Relaxed surfaces of Al5Te3P3 (P63)

Miller indices refer to the conventional cell with roughly a = 18.4 Å, c = 6.6 Å. A slab's termination, or an adsorbate's site, needn't be the most stable one. Unless it was free, the lattice is the bulk crystal's, which may come from another functional.

A (10-10) slab (30 Al, 18 P and 18 Te atoms), relaxed in r2SCAN:
66
Lattice="6.5593 0 0 0 18.2788 0 0 0 29.838" pbc="T T F"
Te 5.711 7.061 6.336
Al 3.451 6.885 7.533
P 2.463 8.897 7.988
Te 2.479 4.633 8.219
Al 0.279 8.219 8.277
Te 5.821 12.305 8.861
Te 2.414 14.844 9.732
Al 3.487 12.565 9.773
Al 3.277 8.837 10.186
P 5.718 8.713 10.293
Te 5.799 4.851 10.593
Al 3.152 5.087 10.674
Al 0.027 10.855 10.879
P 2.455 10.889 11.043
Te 5.692 0.815 11.163
Al 0.057 7.076 11.73
P 2.46 7.12 11.654
Te 5.793 15.084 12.084
Te 2.512 2.987 12.151
Al 3.142 15.002 12.212
Al 6.421 2.971 12.336
Te 2.505 17.474 12.865
Al 6.413 17.486 13.015
P 5.753 11.268 13.103
Al 3.331 11.268 13.211
Al 3.324 7.4 13.849
P 2.468 13.407 13.844
P 5.749 7.388 13.914
Al 0.064 13.347 13.892
Al 0.062 9.542 14.506
Al 3.353 3.542 14.598
P 5.756 3.479 14.565
P 2.468 9.519 14.586
Al 0.073 5.597 15.24
P 2.477 5.661 15.273
Al 3.342 17.876 15.332
P 5.748 17.9 15.252
P 2.47 1.751 15.924
Al 3.344 14.071 15.946
Al 0.045 1.74 15.989
P 5.747 14.012 15.994
Al 0.051 16.15 16.627
P 2.473 16.151 16.735
Al 3.134 9.932 16.823
Te 5.784 9.944 16.973
Al 3.142 6.168 17.502
Al 6.421 12.416 17.626
Te 5.792 6.152 17.687
Te 2.513 12.334 17.754
Al 3.336 2.064 18.108
P 5.74 2.019 18.184
Te 2.413 8.325 18.675
P 5.734 16.529 18.795
Al 3.306 16.563 18.959
Al 6.432 4.053 19.164
Te 2.52 4.288 19.245
P 2.438 0.426 19.545
Al 6.557 0.302 19.652
Te 5.693 12.574 20.106
Al 0.208 14.853 20.065
Te 2.541 15.114 20.977
Al 3.559 0.92 21.561
Te 5.759 4.506 21.619
P 5.742 0.243 21.85
Al 0.171 2.255 22.305
Te 2.431 2.079 23.502
